Relaxed structures: amorphous SiO2/HfO2 with an oxide layer of 75% W and 25% Th

Each slab has the added oxide between SiO2 below and HfO2 above. Learned potentials melted, quenched and relaxed it. DFT then relaxed only its middle, for up to 12 steps.

A slab (Hf24O118Si24Th2W6), relaxed in r2SCAN:
174
Lattice="10.5 0 0 0 10.5 0 0 0 31" pbc="T T F"
O 3.506 0.895 5.413
O 6.03 0.002 5.54
O 8.492 1.073 5.641
O 0.724 1.404 5.563
O 3.828 8.836 5.852
Si 4.524 10.298 6.076
Si 2.151 1.126 6.296
Si 9.848 1.529 6.42
O 1.508 7.546 6.413
Si 7.138 0.727 6.486
O 4.62 3.964 6.525
O 7.426 4.479 6.469
O 1.972 4.996 6.622
O 9.909 5.659 6.703
O 9.697 3.078 6.827
Si 2.565 8.672 6.896
O 1.912 10.171 7.018
O 6.497 2.115 7.056
Si 6.124 3.7 7.128
Si 0.924 6.165 7.087
O 2.488 2.455 7.192
Si 3.104 3.962 7.192
Si 8.919 4.444 7.175
O 4.598 0.019 7.714
O 9.974 0.565 7.733
O 7.571 10.186 7.669
O 3.237 8.404 8.371
Si 8.942 10.105 8.552
O 6.092 4.233 8.671
O 3.309 4.565 8.657
O 0.801 6.593 8.656
O 8.658 4.427 8.794
O 9.435 8.549 8.786
Si 4.135 9.627 8.999
Si 7.323 4.164 9.692
Si 10.425 7.517 9.656
O 3.14 2.556 9.896
O 8.879 0.194 10.022
Si 2.626 4.064 10.027
O 5.347 9.114 9.97
O 3.251 0.015 10.05
O 1 4.221 10.196
O 7.469 2.688 10.37
O 0.834 8.466 10.618
O 9.845 6.332 10.675
O 7.024 5.252 10.831
Si 3.373 1.37 10.948
O 3.249 4.95 11.217
Si 10.429 4.897 11.232
Si 5.976 9.085 11.465
O 4.891 1.457 11.574
O 6.822 7.72 11.584
Si 8.633 10.401 11.574
O 9.259 3.865 11.652
Si 8.182 2.687 11.84
O 7.053 10.257 11.771
O 2.32 1.759 12.081
Si 6.732 6.194 12.107
O 9.061 1.339 12.25
Si 0.541 8.813 12.194
O 9.417 9.148 12.201
O 5.179 6.017 12.635
O 0.667 5.024 12.672
Si 3.925 4.996 12.675
O 4.97 9.288 12.745
Si 5.381 2.186 12.944
O 6.936 2.75 12.876
O 1.201 10.064 12.888
O 4.476 3.539 13.1
O 1.005 7.541 13.065
O 7.6 5.861 13.414
Si 1.331 6.1 13.665
Th 0.959 1.563 13.777
O 2.889 5.641 13.758
O 5.222 1.207 14.229
O 9.756 3.067 14.44
W 5.37 9.525 14.609
O 5.563 7.785 14.902
O 2.836 1.938 14.979
O 0.675 6.111 15.159
Th 6.61 5.592 15.401
O 6.901 9.973 15.399
O 4.901 3.838 15.684
O 3.98 9.842 15.688
O 0.198 1.284 15.882
O 7.871 3.883 15.929
O 10.428 8.876 16.026
W 4.213 2.264 16.111
W 9.402 2.88 16.203
O 8.439 6.763 16.221
W 10.186 7.157 16.351
O 5.55 1.352 16.939
O 0.24 3.8 16.929
O 3.204 7.333 16.877
O 8.576 1.37 17.018
Hf 7.055 0.029 17.503
Hf 10.452 0.047 17.518
O 2.484 4.954 17.496
O 5.393 5.703 17.464
O 3.202 2.534 17.564
O 1.878 10.08 17.593
Hf 3.557 9.145 17.655
O 5.589 9.229 17.936
O 0.179 6.885 17.971
O 8.726 9.479 18.012
W 3.773 6.046 18.071
O 8.71 3.561 18.305
O 0.628 1.742 18.626
Hf 1.578 3.444 18.634
O 3.929 7.561 19.267
O 3.683 10.139 19.507
O 6.989 0.259 19.576
O 0.183 9.945 19.562
O 3.622 5.082 19.777
O 7.322 5.286 19.798
W 8.751 4.153 19.937
O 0.115 4.665 19.86
O 7.173 8.139 19.951
Hf 1.911 0.472 20.058
Hf 5.431 9.221 20.143
Hf 8.895 9.306 20.149
O 2.479 2.544 20.265
O 8.433 2.665 20.841
O 1.79 7.467 20.994
O 5.433 2.522 21.063
O 9.266 7.554 21.081
Hf 3.57 6.62 21.295
Hf 7.213 6.652 21.295
Hf 6.971 1.28 21.383
Hf 3.857 3.513 21.428
Hf 0.334 6.256 21.359
O 5.313 7.654 21.475
O 8.595 10.434 21.721
O 2.094 5.046 21.849
O 5.138 5.114 21.824
O 8.884 5.194 21.758
O 5.58 10.354 21.768
O 1.914 10.465 21.82
O 0.148 1.215 23.436
O 3.643 1.213 23.441
O 7.147 1.214 23.442
O 0.149 6.464 23.433
O 3.635 6.464 23.433
O 7.139 6.463 23.429
O 0.149 3.937 23.635
O 3.646 3.937 23.633
O 7.15 3.938 23.63
O 0.142 9.189 23.628
O 3.642 9.188 23.634
O 7.144 9.188 23.625
Hf 1.897 5.055 23.921
Hf 5.396 5.053 23.915
Hf 8.9 5.052 23.917
Hf 1.892 10.305 23.921
Hf 5.394 10.305 23.924
Hf 8.895 10.305 23.921
Hf 0.148 2.466 25.024
Hf 3.648 2.468 25.024
Hf 7.149 2.47 25.024
Hf 0.142 7.719 25.018
Hf 3.64 7.715 25.018
Hf 7.141 7.718 25.013
O 1.895 1.174 25.396
O 5.397 1.175 25.397
O 8.902 1.175 25.394
O 5.4 3.617 25.444
O 1.893 6.425 25.395
O 5.389 6.424 25.384
O 8.893 6.427 25.384
O 1.889 8.868 25.448
O 5.394 8.865 25.446
O 8.89 8.867 25.445
O 1.899 3.617 25.451
O 8.898 3.618 25.451

A slab (Hf24O118Si24Th2W6), relaxed in r2SCAN:
174
Lattice="10.5 0 0 0 10.5 0 0 0 30" pbc="T T F"
O 4.682 3.587 5.121
O 3.889 1.062 5.205
O 7.399 4.626 5.233
O 5.248 6.187 5.198
O 4.439 8.883 5.295
O 0.279 1.008 5.637
O 2.062 2.992 5.557
Si 5.783 4.693 5.616
Si 3.622 2.554 5.844
O 9.86 3.636 5.809
O 8.658 9.953 5.894
O 9.553 6.292 5.967
Si 5.192 7.603 5.993
Si 4.602 10.347 6.002
Si 0.587 2.57 6.129
Si 8.778 4.847 6.133
O 6.201 0.14 6.17
O 6.732 8.081 6.27
O 0.325 8.695 6.404
Si 10.162 10.208 6.435
Si 7.301 9.563 6.672
Si 10.303 7.266 7.058
O 5.727 4.439 7.208
O 4.367 7.405 7.363
O 3.867 2.398 7.463
O 4.069 10.345 7.547
O 0.714 2.523 7.745
O 8.222 4.952 7.68
O 1.017 6.368 7.674
O 10.142 0.188 7.989
O 9.318 7.638 8.302
O 7.586 9.566 8.275
Si 6.739 4.906 8.366
Si 4.22 1.172 8.489
Si 10.347 1.604 8.756
Si 4.479 6.776 8.836
O 8.944 2.435 9.007
O 5.946 6.162 8.979
O 3.189 5.795 9.063
O 5.685 1.193 9.228
Si 1.646 6.339 9.174
Si 8.375 8.508 9.26
O 3.125 1.147 9.639
O 6.877 3.995 9.666
O 1.709 7.852 9.806
O 4.308 7.989 9.944
Si 8.144 3.139 10.201
O 0.76 5.393 10.155
O 7.63 7.449 10.221
O 0.377 1.302 10.26
O 9.167 9.468 10.308
Si 6.2 1.003 10.777
Si 2.943 8.202 10.831
O 8.962 4.355 10.983
O 7.355 2.082 11.124
Si 3.372 0.83 11.191
O 6.801 10.063 11.205
O 2.865 9.768 11.39
Si 10.412 5.037 11.476
O 4.865 1.133 11.682
Si 8.32 9.749 11.676
O 5.139 5.721 11.805
O 2.395 1.8 11.999
Th 7.225 6.131 11.977
O 2.883 7.056 11.967
Hf 0.467 0.507 12.145
O 2.932 4.316 12.274
O 9.915 6.387 12.29
O 9.048 0.463 12.415
O 0.512 3.913 12.422
Si 3.685 5.714 12.527
O 0.447 9.011 12.531
O 8.385 8.387 12.595
Si 1.904 3.144 12.944
Si 9.921 7.903 13.112
O 7.419 4.102 13.429
O 0.797 1.78 13.664
O 3.899 6.029 14.097
O 6.934 6.801 14.176
O 7.225 1.339 14.304
O 5.07 3.083 14.439
O 2.441 3.217 14.479
W 6.733 3.053 14.742
O 9.87 7.776 14.677
O 1.923 7.835 14.826
O 1.891 0 15.279
O 9.143 10.289 15.525
W 1.882 1.783 15.574
W 2.963 6.682 15.632
O 6.385 9.469 15.569
W 6.63 6.379 15.867
W 7.473 0.233 15.989
O 6.996 4.628 16.006
O 2.031 5.329 16.055
O 4.924 6.604 16.29
Th 0.399 9.044 16.289
O 0.487 2.009 16.649
O 6.987 2.104 16.556
O 3.248 1.892 16.682
O 7.636 7.188 17.076
O 0.095 7.015 17.227
O 2.901 7.675 17.255
O 7.617 0.01 17.817
O 10.046 10.258 18.311
O 5.285 3.087 18.544
O 2.079 0.406 18.641
O 5.255 0.553 18.687
Hf 6.918 1.871 18.711
O 1.915 2.982 18.682
O 5.523 8.212 18.701
Hf 0.297 1.692 18.806
O 8.919 2.487 18.773
O 9.084 5.454 18.763
O 1.814 5.772 18.815
O 5.502 5.765 18.755
Hf 3.647 1.848 18.893
Hf 3.858 7.018 18.94
W 0.116 6.65 18.968
Hf 7.201 7.064 19.186
O 9.143 7.885 19.375
O 1.048 8.122 19.638
Hf 8.873 9.831 19.987
Hf 5.427 9.685 20.133
Hf 1.93 4.292 20.244
Hf 5.388 4.359 20.198
O 3.64 8.53 20.242
Hf 2.008 9.764 20.247
O 7.084 3.217 20.331
Hf 8.929 4.09 20.259
O 7.26 0.584 20.463
O 0.206 3.111 20.453
O 3.672 3.212 20.475
O 7.168 8.617 20.471
O 0.153 0.38 20.645
O 3.679 5.762 20.628
O 3.671 0.546 20.681
O 0.147 5.666 20.707
O 7.208 5.728 20.697
O 1.928 4.59 22.323
O 5.427 4.589 22.323
O 8.922 4.591 22.326
O 1.938 9.84 22.32
O 5.439 9.839 22.324
O 8.933 9.841 22.32
O 1.93 1.869 22.513
O 5.432 1.868 22.52
O 8.93 1.872 22.517
O 1.932 7.118 22.517
O 5.434 7.119 22.52
O 8.933 7.119 22.518
Hf 0.18 0.756 22.799
Hf 3.681 0.755 22.803
Hf 7.182 0.755 22.806
Hf 0.18 6.005 22.806
Hf 3.681 6.005 22.804
Hf 7.181 6.004 22.808
Hf 1.928 3.34 23.907
Hf 5.428 3.343 23.909
Hf 8.928 3.341 23.91
Hf 1.934 8.593 23.905
Hf 5.436 8.592 23.91
Hf 8.935 8.592 23.907
O 0.18 2.194 24.33
O 3.676 2.197 24.329
O 7.179 2.194 24.334
O 0.173 4.637 24.28
O 3.677 4.64 24.281
O 7.171 4.637 24.284
O 0.185 7.446 24.334
O 3.683 7.449 24.329
O 7.185 7.445 24.335
O 0.184 9.888 24.272
O 3.686 9.891 24.281
O 7.187 9.888 24.282

A slab (Hf24O118Si24Th2W6), relaxed in r2SCAN:
174
Lattice="10.5 0 0 0 10.5 0 0 0 31" pbc="T T F"
O 6.951 3.549 5.483
O 6.337 0.711 5.553
O 8.089 6.135 5.809
O 4.456 2.57 5.854
O 9.718 8.455 5.866
Si 6.037 2.273 5.995
O 7.079 8.586 6.035
O 1.895 8.942 6.017
O 0.237 0.528 6.16
Si 8.378 7.651 6.401
O 2.039 2.406 6.49
Si 7.242 4.876 6.455
O 3.613 6.975 6.545
Si 0.393 9.435 6.459
O 4.548 9.423 6.525
Si 6.135 9.835 6.474
O 5.799 5.492 6.849
Si 3.227 8.515 6.872
O 9.952 2.892 6.981
Si 0.662 1.818 7.066
Si 3.451 2.865 7.109
O 3.433 4.455 7.391
Si 4.321 5.8 7.415
O 6.229 2.314 7.592
O 8.01 4.345 7.8
O 8.595 7.397 7.988
O 6.647 10.227 7.972
O 0.296 9.447 8.072
Si 8.977 3.139 8.264
O 2.76 8.645 8.446
O 3.767 2.085 8.527
Si 6.831 1.205 8.593
O 0.946 1.65 8.677
O 8.358 1.677 8.695
O 4.397 6.359 8.912
Si 1.286 8.733 9.134
O 0.512 7.299 9.31
O 9.864 3.522 9.535
Si 9.318 7.349 9.467
O 5.979 1.278 9.93
Si 4.393 1.624 9.961
Si 0.437 2.391 10.024
O 8.574 6.148 10.311
O 9.024 8.739 10.293
O 3.631 0.265 10.357
Si 4.453 6.714 10.479
O 1.571 9.427 10.594
O 10.445 1.099 10.823
O 3.25 7.737 10.783
O 4.359 2.826 11.036
O 5.76 7.555 10.967
O 6.759 4.183 11.068
Si 3.168 9.367 11.062
O 1.187 3.284 11.187
O 4.38 5.375 11.363
Si 8.032 5.157 11.506
Si 5.225 4.035 11.693
Si 8.527 9.162 11.781
O 6.972 9.66 11.756
O 9.369 4.423 12.022
Si 5.761 8.667 12.181
O 4.288 9.368 12.309
Si 0.021 0.82 12.406
Si 0.188 3.643 12.456
O 9.334 10.282 12.587
O 8.717 7.876 12.733
O 7.375 5.766 12.862
O 1.45 0.336 13.05
O 10.182 2.251 13.114
O 5.18 3.789 13.307
O 1.031 4.507 13.545
O 6.23 7.987 13.594
Si 7.636 7.133 13.681
O 1.672 2.343 14.929
W 1.546 0.579 15.011
O 3.044 9.858 14.989
O 10.401 0.007 15.098
O 6.673 2.467 15.146
O 8.298 6.946 15.123
W 5.356 3.712 15.193
O 3.362 4.438 15.191
W 1.59 4.524 15.326
O 6.162 5.108 15.679
O 1.308 6.225 15.674
O 4.481 7.474 15.806
O 9.921 4.579 15.87
W 4.17 9.082 16.235
O 5.68 10.042 16.28
Hf 9.713 6.612 16.423
O 10.334 8.405 16.557
O 9.264 1.479 16.738
O 4.762 2.873 16.809
O 1.618 0.493 16.914
O 1.45 3.677 17.037
Th 6.936 1.328 17.117
Hf 9.8 3.262 17.336
Hf 10.144 10.149 17.311
O 7.858 3.296 17.928
O 3.438 9.092 17.872
O 8.374 6.445 18.005
O 8.181 9.958 17.983
O 3.448 5.944 18.116
O 0.745 6.523 18.386
Th 3.075 3.02 18.558
O 4.102 1.078 19.029
O 0.415 9.653 19.122
O 10.125 3.772 19.211
W 2.264 6.434 19.29
Hf 2.541 10.208 19.448
O 6.695 1.343 19.531
O 1.583 1.531 19.466
O 6.463 5.096 19.492
O 6.415 8.056 19.495
O 9.124 1.355 19.64
W 7.677 6.585 19.649
O 2.043 4.712 19.929
Hf 8.087 3.146 20.009
O 2.261 8.188 20.007
Hf 8.072 10.064 20.021
O 8.876 8 20.217
O 4.28 3.179 20.552
O 8.77 5.406 20.553
O 4.077 6.495 20.79
Hf 5.203 1.278 20.852
O 4.112 9.956 20.872
Hf 0.157 1.387 21.027
Hf 0.227 4.588 21.038
Hf 0.287 8.525 20.951
Hf 5.264 4.861 21.098
Hf 5.153 8.224 21.085
O 0.937 6.558 21.362
O 6.58 10.039 21.448
O 9.482 10.121 21.422
O 9.379 3.023 21.53
O 6.617 3.136 21.487
O 6.589 6.615 21.549
O 1.505 10.186 21.455
O 1.388 3.009 21.605
O 0.204 1.328 23.146
O 0.204 4.829 23.148
O 0.205 8.328 23.148
O 5.453 1.329 23.153
O 5.454 4.828 23.154
O 5.455 8.328 23.153
O 2.732 1.323 23.348
O 7.98 1.324 23.349
O 2.732 4.824 23.347
O 7.98 4.825 23.348
O 2.733 8.324 23.345
O 7.982 8.323 23.349
Hf 1.619 3.074 23.631
Hf 6.868 3.074 23.637
Hf 1.619 6.574 23.631
Hf 6.868 6.574 23.637
Hf 1.62 10.074 23.632
Hf 6.869 10.073 23.637
Hf 4.205 1.322 24.738
Hf 9.457 1.323 24.732
Hf 4.204 4.823 24.737
Hf 9.456 4.823 24.733
Hf 4.204 8.322 24.736
Hf 9.457 8.322 24.735
O 0.251 3.075 25.103
O 5.5 3.075 25.111
O 0.252 6.576 25.105
O 5.5 6.576 25.111
O 0.251 10.077 25.105
O 5.5 10.075 25.11
O 3.059 3.074 25.159
O 8.311 3.074 25.159
O 3.058 6.573 25.158
O 8.311 6.573 25.162
O 3.059 10.073 25.16
O 8.312 10.073 25.16

A slab (Hf24O118Si24Th2W6), relaxed in r2SCAN:
174
Lattice="10.5 0 0 0 10.5 0 0 0 31" pbc="T T F"
O 7.549 8.555 5.447
O 9.002 6.321 5.628
O 10.416 8.448 5.583
O 5.518 10.246 5.791
O 6.22 2.295 5.978
Si 8.935 7.883 5.988
O 3.552 1.296 6.088
O 8.865 1.651 6.171
O 2.024 6.709 6.24
O 2.268 9.375 6.2
O 0.997 1.225 6.317
O 8.237 4.099 6.438
O 0.493 4.634 6.386
Si 5.123 1.172 6.468
Si 1.264 8.144 6.487
Si 6.49 9.203 6.526
Si 2.34 0.419 6.722
Si 7.66 2.62 6.69
Si 9.44 5.14 6.656
Si 10.136 1.412 7.141
Si 1.809 5.321 7.107
O 3.163 4.462 7.409
O 5.609 8.139 7.381
O 8.773 8.165 7.596
O 7.305 10.165 7.574
O 9.89 0.076 8.02
O 0.75 8.021 8.036
O 5.156 1.197 8.106
O 9.471 5.821 8.134
O 10.246 2.674 8.17
O 2.434 0.303 8.332
O 7.465 2.416 8.294
Si 8.641 9.618 8.298
O 1.423 5.681 8.66
O 5.323 3.706 8.806
Si 4.047 4.688 8.801
O 4.529 6.225 8.812
Si 0.167 6.698 8.832
Si 5.025 7.752 8.857
Si 6.013 2.256 9.003
O 3.753 8.69 9.274
Si 10.268 2.73 9.787
Si 2.874 10.029 9.774
O 6.28 7.738 9.85
O 8.417 9.307 9.893
O 3.255 4.603 10.134
O 9.364 3.971 10.34
O 1.247 2.969 10.389
O 10.293 6.851 10.356
O 9.663 1.382 10.47
O 6.316 1.804 10.491
O 3.536 0.723 10.71
Si 7.211 8.641 10.773
O 1.683 9.489 10.817
Si 2.255 3.979 11.164
O 6.288 9.798 11.374
Si 6.404 0.846 11.789
O 1.466 5.24 11.846
Si 0.283 6.355 11.813
Si 9.044 4.052 11.921
O 7.729 7.605 11.948
Si 9.429 1.195 12.079
O 3.27 3.113 12.055
O 7.431 4.314 12.075
Si 3.615 1.525 12.166
Si 1.056 9.291 12.337
O 3.935 8.631 12.435
O 7.875 0.957 12.458
O 9.552 5.501 12.515
O 0.471 7.767 12.521
O 10.393 10.475 12.55
O 9.675 2.747 12.645
O 5.384 6.082 12.581
O 5.151 1.289 12.7
W 7.059 6.029 12.749
O 2.595 1.128 13.314
O 1.85 9.322 13.759
W 3.833 8.767 14.156
O 7.39 5.897 14.46
O 5.667 9.022 14.524
O 3.674 7.193 14.932
O 9.715 1.286 15.033
Th 1.516 0.941 15.215
O 1.238 3.332 15.222
O 3.337 10.013 15.547
O 9.46 5.214 16.029
O 1.75 6.117 15.979
O 7.85 3.097 16.121
W 0.681 4.722 16.209
Hf 6.451 9.115 16.333
O 8.079 10.283 16.381
W 8.667 1.539 16.503
O 5.674 5.244 16.503
W 7.4 5.432 16.584
O 7.494 7.209 16.755
O 5.485 0.187 16.855
Hf 3.357 6.912 17.143
O 2.345 1.039 17.343
O 4.854 8.223 17.341
O 10.028 1.682 17.625
O 2.252 8.46 17.631
Hf 3.792 10.104 17.651
O 1.081 4.348 17.852
O 7.338 1.508 18.23
O 7.737 4.898 18.25
O 2.82 6.273 18.942
O 5.235 0.089 19.473
Th 1.352 1.4 19.497
O 2.848 10.043 19.539
O 0.197 9.797 19.628
O 5.431 2.99 19.701
O 2.738 3.176 19.671
O 5.584 6.246 19.695
O 0.359 6.616 19.726
Hf 1.601 8.272 19.653
W 6.618 1.338 19.831
O 0.128 3.33 19.805
Hf 1.599 4.857 19.968
Hf 6.675 4.658 20.053
O 7.818 0.23 20.559
O 7.701 2.769 20.619
O 3.034 8.119 21.037
O 8.421 8.202 21.041
O 8.358 5.121 21.07
Hf 4.43 6.63 21.247
Hf 4.18 10.057 21.24
Hf 4.044 3.037 21.267
Hf 9.471 3.278 21.35
Hf 9.584 6.695 21.313
Hf 9.503 9.843 21.274
O 2.967 1.289 21.415
O 3.082 4.984 21.364
O 10.396 1.349 21.588
O 5.538 1.311 21.699
O 5.59 4.743 21.796
O 0.364 4.876 21.774
O 0.423 8.341 21.768
O 5.412 8.412 21.784
O 4.376 3.097 23.409
O 9.628 3.1 23.399
O 4.377 6.593 23.409
O 9.628 6.592 23.399
O 4.381 10.093 23.407
O 9.631 10.092 23.399
O 1.656 3.088 23.601
O 6.903 3.092 23.604
O 1.656 6.588 23.603
O 6.905 6.591 23.605
O 1.658 10.089 23.598
O 6.905 10.091 23.6
Hf 0.546 1.337 23.883
Hf 5.793 1.341 23.893
Hf 0.542 4.839 23.886
Hf 5.791 4.842 23.894
Hf 0.545 8.337 23.884
Hf 5.794 8.342 23.892
Hf 3.126 3.087 24.993
Hf 8.38 3.091 24.986
Hf 3.128 6.587 24.993
Hf 8.382 6.59 24.988
Hf 3.128 10.087 24.99
Hf 8.382 10.09 24.985
O 1.981 1.336 25.414
O 4.424 1.341 25.364
O 7.236 1.34 25.414
O 9.675 1.343 25.353
O 1.98 4.836 25.416
O 4.421 4.842 25.367
O 7.234 4.841 25.417
O 9.674 4.844 25.36
O 1.981 8.339 25.414
O 4.423 8.34 25.364
O 7.235 8.342 25.415
O 9.676 8.34 25.355

A slab (Hf24O118Si24Th2W6), relaxed in r2SCAN:
174
Lattice="10.5 0 0 0 10.5 0 0 0 31" pbc="T T F"
O 5.884 4.93 5.445
O 6.747 2.186 5.532
O 7.482 9.965 5.598
O 4.007 6.961 5.73
O 6.456 7.503 5.743
O 4.28 2.982 5.894
O 2.08 8.963 5.938
O 2.395 1.121 6.013
Si 5.82 3.424 6.101
O 1.711 3.65 6.098
O 1.597 6.34 6.067
Si 5.43 6.338 6.173
Si 7.099 0.85 6.398
Si 2.645 7.499 6.419
Si 7.484 8.54 6.409
Si 2.865 2.581 6.534
O 9.919 5.189 6.517
O 8.898 7.745 6.456
Si 1.023 4.974 6.709
Si 1.762 10.338 6.768
O 0.201 0.15 7.098
O 5.765 0.5 7.298
Si 9.241 6.435 7.346
O 8.332 1.097 7.418
O 6.34 3.605 7.642
O 5.428 6.012 7.788
O 7.943 5.783 8.038
O 2.886 7.628 8.024
O 7.07 8.876 7.957
O 3.097 2.569 8.134
Si 9.657 0.679 8.228
O 2.472 10.2 8.212
O 1.308 4.886 8.311
Si 6.574 5.019 8.425
O 10.321 6.966 8.467
Si 6.027 9.979 8.548
Si 3.154 8.936 8.946
O 10.076 2.051 9.022
O 4.735 9.194 9.076
O 9.275 10.001 9.242
Si 0.545 5.846 9.393
Si 3.333 2.535 9.71
O 6.745 0.086 9.975
O 6.47 4.938 10.032
O 4.318 1.253 10.085
O 9.964 4.985 10.214
O 4.126 3.823 10.286
O 1.884 2.545 10.379
O 1.445 6.647 10.408
O 8.075 7.972 10.396
Si 8.287 9.517 10.414
Si 0.379 1.979 10.489
O 2.685 8.793 10.492
Si 5.676 1.114 10.976
O 0.584 0.513 11.12
O 6.303 2.585 11.113
Si 5.534 4.031 11.061
Si 1.774 7.837 11.449
O 9.975 2.766 11.543
O 5.819 8.447 11.633
Si 9.931 4.368 11.741
O 8.754 10.125 11.828
O 0.507 8.667 12.043
Th 7.331 6.622 12.107
Si 10.351 10.139 12.272
O 5.5 0.446 12.39
O 0.823 4.777 12.447
O 8.587 4.822 12.427
O 5.452 4.871 12.407
O 2.375 6.971 12.681
W 5.245 9.199 13.166
O 3.549 9.23 13.399
Si 1.643 5.718 13.469
O 8.565 7.446 13.606
O 5.546 7.129 13.682
O 10.456 0.271 13.752
O 2.975 4.858 13.941
W 4.627 5.656 14.365
O 0.64 6.213 14.599
O 6.205 9.526 14.645
Si 9.884 0.033 15.274
O 5.7 4.641 15.275
Hf 9.463 7.005 15.31
O 8.268 0.423 15.371
O 3.986 6.652 15.641
O 9.886 8.966 15.567
O 8.257 5.36 15.758
O 7.52 7.891 16.322
O 2.103 8.338 16.329
W 7.319 9.645 16.395
O 0.073 0.878 16.482
O 5.708 9.893 17.125
W 7.184 5.099 17.207
O 10.397 6.966 17.28
O 5.723 6.059 17.599
Th 4.385 7.995 17.568
O 6.966 3.44 17.758
W 1.245 7.997 17.809
O 8.188 10.001 17.958
O 2.634 6.616 18.189
O 9.152 2.275 18.309
O 0.314 9.541 18.305
W 10.333 0.925 18.427
O 8.334 5.764 18.419
O 2.895 9.395 18.398
O 1.313 1.675 19.045
Hf 7.745 2.766 19.829
O 6.662 7.991 19.825
O 6.641 0.995 19.916
O 4 4.36 19.942
O 1.393 7.767 19.902
O 9.485 0.447 20.027
O 1.467 4.471 19.967
O 4.04 7.865 20.004
O 6.87 4.585 20.149
Hf 7.831 9.767 20.076
O 3.665 0.937 20.191
Hf 2.815 6.051 20.235
Hf 7.993 6.424 20.33
Hf 2.744 2.771 20.362
Hf 2.86 9.58 20.399
O 9.088 8.274 20.6
O 9.3 3.262 20.855
O 9.612 6.012 21.395
Hf 5.405 4.406 21.548
Hf 5.345 1 21.558
Hf 0.244 4.31 21.552
Hf 0.28 7.822 21.573
Hf 5.42 7.908 21.552
O 4.305 6.148 21.732
O 4.257 2.725 21.81
O 4.35 9.639 21.796
O 6.764 2.649 21.88
O 1.494 9.468 21.883
O 6.887 9.715 21.904
O 1.606 2.796 21.963
O 1.599 6.198 21.967
O 6.839 6.325 21.991
O 0.401 0.942 23.643
O 5.652 0.94 23.645
O 5.648 4.429 23.647
O 0.399 7.928 23.643
O 5.651 7.93 23.641
O 0.397 4.43 23.654
O 2.926 0.932 23.834
O 8.176 0.936 23.841
O 2.922 4.428 23.847
O 2.922 7.926 23.832
O 8.173 7.934 23.838
O 8.173 4.433 23.85
Hf 1.806 2.68 24.133
Hf 7.058 2.683 24.135
Hf 1.805 6.177 24.132
Hf 7.058 6.182 24.13
Hf 1.81 9.68 24.12
Hf 7.06 9.684 24.128
Hf 4.392 0.929 25.225
Hf 9.645 0.933 25.228
Hf 4.393 4.427 25.23
Hf 9.641 4.432 25.236
Hf 4.39 7.927 25.22
Hf 9.642 7.933 25.225
O 0.434 2.679 25.607
O 5.682 2.681 25.604
O 0.432 6.184 25.604
O 5.681 6.181 25.597
O 0.433 9.684 25.587
O 3.243 9.677 25.645
O 5.681 9.681 25.592
O 3.242 2.675 25.659
O 8.494 2.682 25.664
O 3.243 6.182 25.656
O 8.492 6.188 25.658
O 8.494 9.683 25.656
